Relaxed surfaces of Sc2Mg (Cmcm)

Miller indices refer to the conventional cell with roughly a = 3.3 Å, b = 16.5 Å, c = 5.2 Å. A slab's termination, or an adsorbate's site, needn't be the most stable one. Unless it was free, the lattice is the bulk crystal's, which may come from another functional.

A (061) slab (10 Mg and 20 Sc atoms, net moment 8.6 μB), relaxed in r2SCAN+rVV10:
30
Lattice="3.3362 0 0 -1.6681 17.6632 0 0 0 27.6377" pbc="T T F"
Sc 0 3.07 7.56
Mg 1.668 5.802 7.974
Sc 1.668 17.434 8.4
Sc 0 7.929 9.828
Mg 1.668 14.035 9.757
Sc 1.668 1.909 9.997
Sc 0 4.705 10.354
Mg 1.668 10.719 10.359
Sc 0 16.422 10.819
Sc 1.668 6.722 12.279
Sc 0 12.64 12.301
Mg 0 0.827 12.411
Sc 0 9.412 12.787
Sc 1.668 3.468 12.889
Mg 1.668 15.162 13.079
Mg 0 5.489 14.559
Sc 0 17.183 14.749
Sc 1.668 11.239 14.851
Mg 0 2.16 15.226
Sc 1.668 8.011 15.337
Sc 0 13.928 15.359
Sc 1.668 4.228 16.819
Mg 0 9.932 17.279
Sc 1.668 15.946 17.283
Sc 1.668 1.079 17.64
Sc 1.668 12.721 17.809
Mg 0 6.616 17.881
Sc 0 3.216 19.238
Mg 0 14.849 19.664
Sc 1.668 17.581 20.077
